Relaxed structures from a DFT study of In on Si's site at the C core of the basal 30° Shockley partial in SiC (P63mc)

They can include metastable forms and reference structures, such as a clean host or a free molecule. Learned potentials proposed many of the starting structures, and made any amorphous part.

The defect in the dipole's cell (C448InSi447, net moment 1 μB), relaxed in r2SCAN:
896
Lattice="19.1785 -20.1684 -0.681 18.2296 20.1684 0.7312 0 0 12.3107" pbc="T T T"
C 20.713 -0.311 0.016
Si 17.152 0.31 0.034
Si 20.819 -2.2 0.137
C 15.404 -0.335 0.088
Si 11.861 0.258 0.053
C 17.265 -17.957 0.187
Si 20.829 -17.332 0.19
C 20.882 -15.441 0.246
C 20.898 -5.353 0.244
Si 19.106 -4.729 0.231
C 19.055 -2.834 0.162
C 24.434 -2.798 0.189
Si 15.495 -2.223 0.194
Si 26.211 -2.142 0.203
C 15.55 -15.434 0.283
Si 19.111 -14.808 0.257
C 19.139 -12.913 0.289
C 24.497 -12.922 0.311
Si 15.585 -12.287 0.324
Si 20.924 -12.289 0.29
C 15.592 -10.404 0.325
C 20.931 -10.397 0.302
Si 17.369 -9.772 0.302
Si 22.714 -9.762 0.323
C 17.363 -7.88 0.285
C 22.706 -7.859 0.318
Si 15.584 -7.262 0.299
Si 20.919 -7.244 0.285
C 15.565 -5.379 0.272
Si 13.784 -4.761 0.31
Si 24.473 -4.696 0.28
C 13.747 -2.872 0.272
Si 10.247 -2.322 0.332
C 13.805 -12.904 0.364
Si 26.284 -12.294 0.358
C 10.257 -10.392 0.427
C 26.284 -10.391 0.381
Si 12.037 -9.775 0.376
C 12.033 -7.895 0.356
Si 10.253 -7.287 0.416
Si 26.284 -7.21 0.392
C 10.249 -5.417 0.42
C 26.281 -5.296 0.359
Si 28.07 -9.763 0.451
C 28.066 -7.849 0.477
Si 8.478 -4.787 0.492
Si 29.895 -4.698 0.541
C 8.481 -2.91 0.528
Si 8.625 0.217 0.541
C 31.673 -5.347 0.595
C 29.938 -2.799 0.6
Si 4.996 -2.224 0.644
C 3.216 -2.846 0.661
Si 31.753 -2.192 0.686
C 5.068 -0.33 0.739
C 31.877 -0.296 0.831
Si 3.321 0.312 0.77
Si 35.418 0.322 0.833
C 8.696 2.042 0.781
Si 30.145 0.349 0.904
C 3.415 2.203 0.865
Si 7.004 2.782 0.891
C 30.202 2.244 1.023
Si 33.738 2.847 0.958
C 7.085 4.688 0.994
Si 5.302 5.34 0.961
Si 28.484 2.974 1.143
Si 10.701 5.337 1.127
Si 32.018 5.376 1.068
C 10.702 7.249 1.109
C 28.49 4.826 1.164
Si 26.71 5.422 1.243
C 26.709 7.297 1.234
Si 12.478 7.866 1.206
Si 28.488 7.905 1.173
C 12.47 9.766 1.218
Si 24.926 10.399 1.228
C 24.928 12.278 1.222
Si 12.473 12.925 1.248
C 25 2.254 1.321
C 12.501 4.682 1.271
C 23.184 4.753 1.326
Si 16.079 5.349 1.335
Si 21.405 5.373 1.347
C 16.055 7.247 1.289
C 21.385 7.264 1.313
Si 17.828 7.876 1.308
Si 23.154 7.897 1.287
C 17.819 9.766 1.294
C 23.15 9.775 1.267
Si 14.251 10.395 1.264
Si 19.597 10.399 1.293
C 14.255 12.296 1.282
C 19.603 12.292 1.299
Si 17.827 12.915 1.308
Si 23.158 12.906 1.269
C 17.851 14.805 1.337
C 23.172 14.788 1.298
Si 16.081 15.439 1.336
Si 21.409 15.43 1.334
Si 25.072 0.357 1.446
C 14.386 2.186 1.415
C 19.715 2.215 1.433
Si 12.573 2.774 1.371
Si 17.926 2.836 1.432
Si 23.224 2.867 1.377
C 17.87 4.726 1.364
C 16.129 17.335 1.396
Si 17.92 17.964 1.413
C 23.347 -0.297 1.533
Si 19.811 0.321 1.54
C 17.998 19.859 1.49
C 18.066 -0.323 1.58
Si 14.462 0.294 1.6
C 19.924 -17.959 1.715
Si 18.163 -17.328 1.735
C 16.397 -2.848 1.734
C 21.732 -2.822 1.698
Si 18.152 -2.211 1.689
Si 23.502 -2.182 1.693
C 12.677 -0.375 1.685
C 18.212 -15.439 1.79
Si 16.445 -14.804 1.822
Si 21.79 -14.814 1.794
C 21.816 -12.915 1.827
Si 18.251 -12.289 1.833
Si 23.605 -12.292 1.849
C 18.26 -10.402 1.839
Si 20.039 -9.767 1.838
C 14.695 -7.882 1.847
C 20.031 -7.871 1.825
Si 18.248 -7.253 1.817
C 18.227 -5.365 1.782
C 23.582 -5.332 1.821
Si 16.443 -4.74 1.794
Si 21.782 -4.718 1.777
C 27.206 -2.72 1.819
Si 12.832 -2.245 1.802
C 16.47 -12.913 1.854
Si 12.924 -12.274 1.913
C 12.928 -10.399 1.906
C 23.609 -10.393 1.869
Si 14.703 -9.772 1.867
Si 25.393 -9.755 1.914
C 25.387 -7.843 1.921
Si 12.914 -7.267 1.883
Si 23.597 -7.229 1.862
C 12.895 -5.383 1.866
Si 11.114 -4.76 1.942
Si 27.191 -4.656 1.905
C 11.067 -2.837 1.947
Si 9.364 -9.775 1.975
C 9.362 -7.901 1.961
Si 7.589 -7.277 2.021
Si 28.966 -7.221 2.034
C 7.597 -5.403 2.043
C 28.975 -5.314 2.05
Si 5.837 -4.752 2.102
Si 7.663 -2.261 2.114
Si 29.048 -2.163 2.139
Si 32.581 -4.721 2.157
C 5.873 -2.86 2.159
C 32.63 -2.823 2.224
Si 2.345 -2.209 2.211
C 7.819 -0.372 2.189
Si 34.431 -2.201 2.262
C 2.414 -0.315 2.287
Si 0.663 0.319 2.31
Si 6.023 0.287 2.27
C 29.265 -0.291 2.443
C 34.517 -0.305 2.36
Si 32.762 0.331 2.396
Si 27.629 0.551 2.373
C 6.116 2.175 2.434
Si 4.338 2.82 2.423
C 32.843 2.22 2.492
In 9.821 2.697 2.524
C 4.389 4.715 2.484
Si 31.095 2.864 2.563
C 31.124 4.751 2.613
C 9.789 4.862 2.644
Si 7.999 5.349 2.561
C 7.988 7.258 2.583
C 27.618 2.367 2.705
Si 29.371 5.42 2.695
C 29.376 7.295 2.704
Si 9.793 7.853 2.654
C 9.787 9.765 2.68
Si 11.57 10.398 2.748
Si 25.849 2.922 2.829
C 25.828 4.792 2.801
Si 13.397 5.332 2.811
Si 24.054 5.399 2.849
C 13.376 7.239 2.765
C 24.044 7.282 2.823
Si 15.154 7.868 2.815
Si 20.494 7.885 2.849
Si 25.817 7.904 2.779
C 15.146 9.763 2.809
C 20.486 9.77 2.831
C 25.816 9.776 2.759
Si 16.926 10.395 2.831
Si 22.262 10.401 2.81
C 11.57 12.307 2.773
C 16.932 12.293 2.842
C 22.267 12.288 2.81
Si 15.154 12.918 2.83
Si 20.495 12.914 2.838
C 11.854 2.065 2.949
C 22.362 2.23 2.936
C 15.197 4.713 2.876
C 20.531 4.736 2.898
Si 18.747 5.361 2.896
C 18.723 7.255 2.854
C 15.178 14.811 2.86
C 20.515 14.8 2.867
Si 18.748 15.436 2.885
C 18.792 17.33 2.941
C 26.057 -0.247 3
C 17.054 2.205 2.983
Si 15.255 2.821 2.961
Si 20.58 2.848 2.958
C 15.411 -0.336 3.138
C 20.705 -0.311 3.099
Si 17.156 0.31 3.095
Si 22.449 0.337 3.053
C 19.053 -2.834 3.242
Si 20.816 -2.199 3.217
C 17.265 -17.956 3.264
Si 20.83 -17.333 3.265
C 20.883 -15.442 3.323
Si 19.111 -14.808 3.334
C 15.565 -5.378 3.347
C 20.897 -5.353 3.323
Si 19.105 -4.729 3.31
C 13.747 -2.873 3.332
C 24.449 -2.786 3.265
Si 15.494 -2.223 3.261
Si 26.236 -2.122 3.285
Si 11.851 0.238 3.309
C 15.551 -15.434 3.36
C 13.806 -12.904 3.441
C 19.139 -12.913 3.367
C 24.495 -12.92 3.392
Si 15.585 -12.287 3.4
Si 20.924 -12.289 3.367
Si 26.284 -12.295 3.437
C 15.592 -10.404 3.399
C 20.931 -10.397 3.38
Si 17.37 -9.772 3.379
Si 22.714 -9.763 3.402
C 12.034 -7.895 3.433
C 17.363 -7.88 3.361
C 22.706 -7.86 3.396
Si 15.584 -7.262 3.376
Si 20.918 -7.244 3.363
C 26.282 -5.296 3.436
Si 13.785 -4.761 3.384
Si 24.479 -4.69 3.357
C 10.257 -10.391 3.505
C 26.285 -10.391 3.465
Si 12.037 -9.775 3.452
Si 28.071 -9.763 3.53
Si 10.253 -7.288 3.485
Si 26.285 -7.21 3.47
C 10.249 -5.419 3.491
C 28.067 -7.849 3.555
Si 8.478 -4.792 3.581
Si 29.894 -4.699 3.624
C 8.476 -2.92 3.643
Si 10.235 -2.314 3.596
C 31.672 -5.347 3.673
C 3.217 -2.846 3.732
C 29.934 -2.799 3.689
Si 4.997 -2.224 3.714
Si 31.748 -2.187 3.77
C 5.077 -0.33 3.785
Si 3.325 0.312 3.828
C 31.856 -0.292 3.925
Si 8.587 0.243 3.854
Si 35.42 0.322 3.91
C 3.418 2.202 3.941
Si 30.104 0.358 3.999
Si 7.018 2.803 4.032
Si 33.739 2.848 4.035
Si 5.298 5.344 4.04
C 30.204 2.242 4.106
C 7.08 4.7 4.072
Si 32.019 5.376 4.145
C 10.231 -0.503 4.157
Si 28.478 2.931 4.229
C 28.486 4.802 4.245
Si 10.703 5.338 4.203
C 10.702 7.249 4.219
C 8.713 2.066 4.256
C 12.509 4.698 4.343
Si 26.712 5.417 4.321
C 26.71 7.294 4.311
Si 12.478 7.867 4.291
Si 28.487 7.907 4.251
C 12.47 9.767 4.297
C 23.15 9.775 4.344
Si 14.251 10.395 4.341
Si 24.926 10.399 4.305
C 24.929 12.28 4.298
Si 12.473 12.925 4.326
Si 23.158 12.907 4.344
C 25.001 2.263 4.395
C 17.869 4.725 4.443
C 23.184 4.754 4.403
Si 16.079 5.349 4.414
Si 21.405 5.374 4.424
C 16.054 7.247 4.367
C 21.385 7.265 4.39
Si 17.828 7.876 4.386
Si 23.154 7.897 4.364
C 17.819 9.766 4.372
Si 19.597 10.399 4.371
C 14.255 12.297 4.36
C 19.603 12.292 4.377
Si 17.828 12.915 4.386
C 17.851 14.805 4.415
C 23.172 14.788 4.37
Si 16.081 15.439 4.414
Si 21.409 15.43 4.409
Si 25.113 0.374 4.506
C 14.408 2.193 4.529
C 19.713 2.215 4.513
Si 12.596 2.797 4.456
Si 17.924 2.835 4.514
Si 23.225 2.868 4.452
C 16.13 17.334 4.474
Si 17.921 17.964 4.49
C 23.369 -0.288 4.596
Si 19.801 0.32 4.621
C 17.998 19.859 4.569
C 18.048 -0.321 4.662
Si 14.552 0.296 4.677
C 19.926 -17.96 4.792
Si 18.164 -17.329 4.812
C 16.387 -2.844 4.814
C 21.737 -2.819 4.773
Si 18.145 -2.209 4.768
Si 23.507 -2.175 4.766
C 12.87 -0.389 4.77
C 18.212 -15.439 4.868
Si 16.445 -14.804 4.9
Si 21.786 -14.81 4.873
C 16.469 -12.912 4.931
C 21.814 -12.912 4.905
Si 18.251 -12.289 4.911
Si 23.604 -12.293 4.928
C 18.259 -10.401 4.917
C 23.609 -10.394 4.948
Si 14.708 -9.777 4.944
Si 20.038 -9.768 4.916
C 14.706 -7.895 4.925
C 20.03 -7.871 4.903
Si 18.246 -7.253 4.895
Si 23.597 -7.229 4.938
C 12.93 -5.422 4.945
C 18.224 -5.364 4.86
C 23.583 -5.332 4.895
Si 16.438 -4.738 4.872
Si 21.784 -4.716 4.854
C 27.198 -2.729 4.9
Si 12.883 -2.27 4.888
Si 12.924 -12.274 4.99
C 12.929 -10.398 4.984
Si 25.393 -9.755 4.994
C 9.365 -7.893 5.04
C 25.387 -7.842 4.999
Si 12.931 -7.287 4.961
Si 11.155 -4.839 5.017
Si 27.189 -4.659 4.983
C 11.172 -3.011 5.019
Si 9.366 -9.771 5.053
Si 7.588 -7.28 5.099
Si 28.965 -7.223 5.112
C 7.589 -5.409 5.122
C 28.973 -5.317 5.129
Si 5.826 -4.762 5.18
Si 32.583 -4.723 5.234
C 5.837 -2.879 5.238
Si 7.598 -2.269 5.199
Si 29.022 -2.151 5.219
C 32.634 -2.826 5.299
Si 2.352 -2.21 5.288
Si 34.432 -2.201 5.339
C 7.602 -0.388 5.305
C 2.431 -0.315 5.363
C 34.522 -0.306 5.435
Si 0.67 0.317 5.387
Si 5.923 0.298 5.363
C 29.161 -0.261 5.507
Si 32.772 0.333 5.465
C 6.071 2.184 5.531
Si 4.316 2.832 5.507
C 32.846 2.221 5.569
Si 31.098 2.867 5.638
C 4.382 4.721 5.563
Si 8.004 5.313 5.632
Si 9.798 2.738 5.694
C 9.799 4.657 5.703
C 31.126 4.752 5.69
C 8.009 7.229 5.66
Si 9.795 7.863 5.736
C 27.592 2.37 5.78
Si 29.372 5.422 5.764
C 13.38 7.236 5.847
C 29.377 7.296 5.778
C 9.785 9.768 5.762
C 25.817 9.778 5.836
Si 11.57 10.398 5.826
C 10.247 -0.517 5.899
Si 25.836 2.931 5.905
C 25.823 4.797 5.881
Si 13.397 5.331 5.888
Si 24.051 5.402 5.926
C 18.723 7.256 5.932
C 24.043 7.284 5.901
Si 15.156 7.868 5.894
Si 20.494 7.885 5.927
Si 25.818 7.905 5.855
C 15.146 9.762 5.887
C 20.487 9.77 5.909
Si 16.926 10.395 5.909
Si 22.262 10.402 5.888
C 11.57 12.306 5.851
C 16.932 12.292 5.92
C 22.268 12.29 5.888
Si 15.153 12.916 5.908
Si 20.495 12.915 5.916
C 15.178 14.809 5.938
C 20.516 14.801 5.945
C 11.649 2.151 5.966
C 22.365 2.23 6.013
Si 20.583 2.848 6.036
C 15.198 4.717 5.96
C 20.532 4.736 5.976
Si 18.748 5.361 5.974
Si 18.749 15.436 5.963
C 18.795 17.331 6.019
C 25.957 -0.283 6.061
Si 22.459 0.337 6.121
Si 27.597 0.554 6.12
C 17.057 2.206 6.073
Si 15.262 2.826 6.051
C 20.713 -0.311 6.172
Si 11.875 0.261 6.205
Si 17.155 0.311 6.196
C 17.264 -17.957 6.342
Si 20.824 -17.332 6.346
C 19.055 -2.834 6.317
C 24.434 -2.798 6.344
Si 20.819 -2.199 6.292
C 15.409 -0.333 6.254
C 15.55 -15.434 6.438
C 20.882 -15.442 6.401
Si 19.11 -14.808 6.413
C 19.138 -12.913 6.445
Si 20.924 -12.289 6.446
C 17.363 -7.88 6.44
Si 20.918 -7.244 6.44
C 15.565 -5.378 6.429
C 20.898 -5.353 6.399
Si 19.106 -4.729 6.387
Si 24.473 -4.696 6.435
C 13.749 -2.871 6.437
Si 15.496 -2.221 6.354
Si 26.211 -2.142 6.358
C 13.805 -12.904 6.519
C 24.5 -12.926 6.468
Si 15.584 -12.287 6.479
C 15.592 -10.404 6.48
C 20.931 -10.397 6.458
C 26.287 -10.4 6.541
Si 12.037 -9.775 6.531
Si 17.369 -9.772 6.457
Si 22.713 -9.762 6.479
C 12.034 -7.895 6.512
C 22.706 -7.859 6.474
Si 15.584 -7.262 6.455
Si 26.284 -7.21 6.549
C 26.281 -5.296 6.515
Si 13.785 -4.76 6.469
Si 10.251 -2.32 6.49
C 10.257 -10.392 6.582
Si 28.069 -9.763 6.609
C 28.066 -7.849 6.634
Si 10.254 -7.288 6.572
C 10.251 -5.418 6.575
Si 8.48 -4.791 6.649
Si 29.895 -4.698 6.697
C 8.488 -2.917 6.689
Si 8.665 0.246 6.739
C 31.673 -5.347 6.751
C 3.215 -2.848 6.816
C 29.938 -2.798 6.755
Si 4.994 -2.226 6.8
Si 31.753 -2.192 6.841
C 5.063 -0.333 6.897
Si 3.317 0.311 6.926
C 31.877 -0.296 6.987
Si 35.417 0.322 6.987
C 3.409 2.201 7.024
Si 30.145 0.349 7.059
Si 7.045 2.786 7.087
Si 33.737 2.847 7.112
C 7.088 4.685 7.148
Si 5.301 5.337 7.116
C 8.846 2.112 7.157
C 30.202 2.244 7.178
Si 32.017 5.376 7.223
Si 7.112 7.861 7.194
Si 28.484 2.974 7.298
C 28.49 4.826 7.319
Si 10.699 5.299 7.278
C 10.691 7.216 7.283
Si 28.488 7.905 7.328
C 12.501 4.686 7.422
Si 26.71 5.422 7.398
C 16.056 7.249 7.445
C 26.709 7.297 7.389
Si 12.474 7.855 7.366
Si 23.154 7.897 7.442
C 12.465 9.758 7.374
C 17.819 9.766 7.45
C 23.15 9.775 7.422
Si 14.249 10.391 7.419
Si 19.597 10.399 7.449
Si 24.926 10.398 7.383
C 14.253 12.293 7.438
C 24.928 12.278 7.377
Si 12.472 12.925 7.404
Si 23.158 12.906 7.424
C 25.001 2.254 7.476
Si 12.53 2.786 7.519
Si 23.224 2.867 7.532
C 17.871 4.727 7.522
C 23.185 4.753 7.482
Si 16.081 5.353 7.492
Si 21.406 5.374 7.503
C 21.386 7.265 7.468
Si 17.83 7.877 7.464
C 19.603 12.292 7.454
Si 17.827 12.915 7.463
C 17.851 14.805 7.492
C 23.172 14.787 7.453
Si 16.08 15.439 7.492
Si 21.408 15.429 7.489
Si 25.073 0.357 7.602
C 14.351 2.189 7.588
C 19.717 2.216 7.592
Si 17.929 2.838 7.594
C 16.129 17.335 7.551
Si 17.919 17.963 7.568
C 17.996 19.859 7.644
C 18.068 -0.323 7.739
C 23.347 -0.297 7.689
Si 19.813 0.321 7.698
Si 18.154 -2.211 7.846
Si 23.502 -2.182 7.848
Si 14.458 0.298 7.763
C 19.918 -17.959 7.869
Si 18.16 -17.328 7.889
C 18.211 -15.439 7.946
Si 21.789 -14.815 7.949
C 18.228 -5.365 7.937
Si 16.443 -4.74 7.95
Si 21.783 -4.718 7.932
C 16.399 -2.848 7.892
C 21.733 -2.822 7.854
C 12.669 -0.354 7.854
Si 16.445 -14.804 7.977
C 16.469 -12.912 8.009
C 21.817 -12.915 7.982
Si 18.25 -12.289 7.989
Si 23.606 -12.294 8.005
C 18.259 -10.401 7.995
C 23.608 -10.395 8.024
Si 14.703 -9.772 8.022
Si 20.038 -9.767 7.993
C 14.695 -7.882 8.003
C 20.031 -7.871 7.981
Si 12.914 -7.268 8.039
Si 18.248 -7.253 7.973
Si 23.597 -7.23 8.017
C 12.896 -5.383 8.023
C 23.583 -5.333 7.976
C 27.206 -2.72 7.974
Si 12.831 -2.236 7.964
Si 12.924 -12.275 8.069
C 12.928 -10.399 8.061
Si 9.364 -9.776 8.13
Si 25.393 -9.759 8.069
C 9.362 -7.902 8.116
C 25.387 -7.845 8.076
Si 11.115 -4.761 8.097
Si 27.191 -4.656 8.06
C 11.069 -2.836 8.103
Si 7.588 -7.28 8.176
Si 28.965 -7.222 8.189
C 7.596 -5.407 8.197
C 28.976 -5.314 8.205
Si 5.837 -4.754 8.257
Si 32.581 -4.721 8.313
C 5.872 -2.862 8.313
Si 7.663 -2.265 8.265
Si 29.048 -2.163 8.294
C 7.819 -0.374 8.338
C 32.63 -2.823 8.379
Si 2.343 -2.211 8.366
Si 34.43 -2.201 8.418
C 2.409 -0.316 8.44
Si 6.018 0.283 8.423
C 34.517 -0.305 8.516
Si 0.659 0.319 8.465
Si 27.63 0.551 8.528
C 29.265 -0.291 8.599
Si 32.762 0.331 8.552
C 6.112 2.171 8.588
C 32.843 2.22 8.647
Si 4.333 2.818 8.576
C 4.389 4.712 8.639
Si 31.094 2.864 8.719
Si 8 5.308 8.713
C 8.007 7.223 8.739
Si 9.782 2.728 8.763
C 9.793 4.647 8.782
C 31.124 4.751 8.768
Si 29.371 5.42 8.85
Si 9.793 7.85 8.81
C 9.786 9.759 8.836
C 27.618 2.367 8.861
C 13.377 7.232 8.921
C 29.376 7.295 8.859
Si 25.817 7.904 8.934
C 25.816 9.776 8.914
Si 11.569 10.394 8.903
C 11.569 12.304 8.928
Si 25.85 2.922 8.985
C 15.195 4.714 9.031
C 25.828 4.792 8.956
Si 13.396 5.329 8.963
Si 24.054 5.399 9.004
C 18.724 7.256 9.01
C 24.044 7.282 8.979
Si 15.155 7.867 8.971
Si 20.495 7.885 9.005
C 15.144 9.761 8.965
C 20.487 9.77 8.986
Si 16.926 10.395 8.986
Si 22.262 10.402 8.965
C 16.931 12.292 8.998
C 22.267 12.288 8.965
Si 15.152 12.916 8.986
Si 20.494 12.914 8.993
C 15.177 14.809 9.016
C 20.514 14.8 9.022
Si 18.747 15.435 9.04
C 11.61 2.135 9.061
C 17.045 2.206 9.139
C 22.364 2.23 9.091
Si 15.243 2.824 9.115
Si 20.584 2.849 9.114
C 20.532 4.737 9.054
Si 18.749 5.363 9.052
C 18.79 17.329 9.096
C 26.057 -0.247 9.156
Si 22.45 0.336 9.209
C 15.409 -0.336 9.294
C 20.707 -0.312 9.255
Si 17.154 0.31 9.251
C 17.264 -17.956 9.42
Si 20.823 -17.332 9.417
C 19.055 -2.835 9.398
C 24.45 -2.786 9.42
Si 15.495 -2.224 9.417
Si 20.818 -2.2 9.373
Si 26.236 -2.122 9.441
C 15.55 -15.434 9.516
C 20.882 -15.441 9.478
Si 19.11 -14.808 9.489
C 19.138 -12.913 9.522
C 24.498 -12.922 9.545
Si 20.924 -12.289 9.522
C 20.931 -10.397 9.535
Si 17.369 -9.772 9.534
C 17.363 -7.88 9.517
Si 15.583 -7.262 9.532
Si 20.918 -7.244 9.518
C 15.565 -5.378 9.503
C 20.898 -5.353 9.478
Si 13.784 -4.76 9.54
Si 19.106 -4.73 9.465
Si 24.479 -4.69 9.512
C 13.746 -2.87 9.489
Si 11.793 0.253 9.454
C 13.805 -12.904 9.596
Si 15.585 -12.287 9.555
C 15.592 -10.404 9.555
C 26.286 -10.4 9.617
Si 12.037 -9.776 9.607
Si 22.713 -9.763 9.556
C 12.034 -7.896 9.589
C 22.705 -7.861 9.551
Si 10.253 -7.289 9.64
Si 26.284 -7.21 9.624
C 10.249 -5.421 9.645
C 26.283 -5.296 9.59
C 10.257 -10.391 9.661
Si 28.069 -9.763 9.683
C 28.066 -7.849 9.709
Si 8.476 -4.797 9.735
Si 10.229 -2.321 9.749
C 31.672 -5.347 9.828
Si 29.894 -4.699 9.779
C 8.474 -2.927 9.792
C 29.934 -2.799 9.844
C 3.214 -2.847 9.887
Si 4.993 -2.226 9.867
Si 31.748 -2.187 9.925
C 5.066 -0.332 9.933
Si 3.317 0.311 9.979
Si 8.587 0.254 9.977
C 31.856 -0.292 10.081
Si 35.42 0.322 10.066
C 3.406 2.201 10.088
Si 30.104 0.358 10.154
C 8.799 2.132 10.197
Si 7.022 2.8 10.162
Si 33.738 2.848 10.19
C 7.078 4.694 10.227
Si 5.297 5.342 10.195
C 10.215 -0.511 10.308
C 30.205 2.242 10.262
Si 32.018 5.376 10.301
Si 7.111 7.861 10.274
Si 28.478 2.931 10.384
C 28.486 4.802 10.401
Si 10.698 5.296 10.358
C 10.691 7.214 10.356
Si 12.474 7.852 10.443
Si 28.487 7.907 10.406
C 12.504 4.688 10.495
Si 26.712 5.417 10.477
C 16.055 7.247 10.521
C 21.386 7.265 10.546
C 26.71 7.294 10.466
Si 17.829 7.876 10.541
Si 23.154 7.897 10.519
C 12.465 9.756 10.452
C 17.819 9.766 10.527
C 23.15 9.775 10.499
Si 14.249 10.39 10.497
Si 19.597 10.399 10.527
Si 24.926 10.399 10.46
C 14.253 12.293 10.515
C 19.603 12.292 10.532
C 24.928 12.279 10.454
Si 12.472 12.924 10.481
Si 17.827 12.915 10.541
Si 23.158 12.906 10.499
C 23.171 14.788 10.525
C 25.002 2.263 10.55
Si 12.535 2.794 10.597
Si 23.226 2.868 10.608
C 17.87 4.725 10.597
C 23.185 4.754 10.559
Si 16.079 5.349 10.568
Si 21.406 5.375 10.58
C 17.851 14.805 10.571
Si 16.081 15.438 10.569
Si 21.408 15.429 10.564
C 16.13 17.334 10.629
Si 17.92 17.963 10.646
Si 25.114 0.374 10.662
C 14.362 2.19 10.659
C 19.714 2.215 10.666
Si 17.925 2.835 10.665
C 17.997 19.859 10.724
C 18.049 -0.322 10.815
C 23.37 -0.288 10.751
Si 14.538 0.295 10.824
Si 19.802 0.32 10.775
C 19.926 -17.96 10.947
C 21.737 -2.819 10.929
Si 18.146 -2.21 10.922
Si 23.507 -2.175 10.921
C 12.847 -0.369 10.911
Si 18.164 -17.329 10.968
C 18.212 -15.439 11.024
Si 21.785 -14.809 11.027
C 18.224 -5.365 11.015
Si 16.438 -4.739 11.027
Si 21.785 -4.716 11.009
C 16.388 -2.846 10.968
Si 12.875 -2.263 11.037
Si 16.445 -14.804 11.055
C 16.469 -12.912 11.087
C 21.813 -12.912 11.059
Si 12.924 -12.274 11.146
Si 18.251 -12.289 11.066
Si 23.604 -12.293 11.082
C 12.928 -10.398 11.139
C 18.259 -10.401 11.072
C 23.608 -10.393 11.101
Si 14.708 -9.777 11.1
Si 20.038 -9.768 11.071
Si 25.392 -9.755 11.145
C 14.706 -7.895 11.08
C 20.03 -7.871 11.058
Si 12.93 -7.288 11.116
Si 18.247 -7.253 11.05
Si 23.597 -7.229 11.093
C 12.928 -5.423 11.099
C 23.583 -5.332 11.051
Si 27.189 -4.659 11.138
C 27.198 -2.729 11.055
Si 9.366 -9.771 11.208
C 9.365 -7.893 11.195
C 25.387 -7.842 11.152
Si 11.154 -4.841 11.171
C 11.168 -3.013 11.172
Si 7.588 -7.28 11.255
Si 28.965 -7.223 11.267
C 7.588 -5.409 11.277
C 28.973 -5.317 11.283
Si 5.825 -4.762 11.335
Si 7.593 -2.267 11.338
Si 32.583 -4.723 11.389
C 5.834 -2.88 11.391
Si 2.352 -2.21 11.444
Si 29.022 -2.151 11.374
C 7.59 -0.389 11.413
C 32.634 -2.826 11.454
Si 34.432 -2.201 11.494
C 2.431 -0.314 11.518
Si 0.67 0.318 11.543
Si 5.914 0.298 11.505
C 34.523 -0.306 11.591
Si 32.772 0.333 11.621
C 6.055 2.186 11.645
Si 4.309 2.832 11.645
C 29.161 -0.261 11.662
C 32.846 2.222 11.725
C 4.38 4.722 11.716
Si 9.772 2.729 11.797
Si 31.098 2.867 11.793
C 31.126 4.752 11.845
Si 8 5.311 11.793
C 8.008 7.229 11.819
C 27.593 2.37 11.936
C 9.793 4.652 11.863
Si 29.372 5.422 11.919
C 29.377 7.296 11.934
Si 9.794 7.862 11.883
C 9.785 9.767 11.91
C 10.234 -0.523 12.046
C 25.824 4.797 12.036
Si 13.395 5.324 12.047
C 13.378 7.23 11.998
Si 15.156 7.865 12.048
Si 25.818 7.905 12.011
C 15.145 9.76 12.042
C 25.816 9.778 11.992
Si 11.57 10.397 11.98
Si 22.262 10.402 12.043
C 11.569 12.305 12.005
C 22.268 12.29 12.043
C 11.632 2.149 12.132
Si 25.837 2.931 12.061
C 15.196 4.713 12.109
C 20.532 4.736 12.131
Si 18.748 5.361 12.128
Si 24.051 5.402 12.082
C 18.723 7.256 12.087
C 24.043 7.284 12.056
Si 20.494 7.885 12.082
C 20.487 9.77 12.064
Si 16.926 10.394 12.064
C 16.932 12.291 12.075
Si 15.153 12.916 12.063
Si 20.495 12.914 12.071
C 15.178 14.809 12.093
C 20.516 14.801 12.1
Si 18.749 15.436 12.118
C 25.957 -0.283 12.217
C 17.053 2.205 12.213
C 22.365 2.23 12.168
Si 15.256 2.822 12.186
Si 20.582 2.848 12.19
C 18.795 17.331 12.174
Si 22.459 0.337 12.276
Si 27.597 0.554 12.275
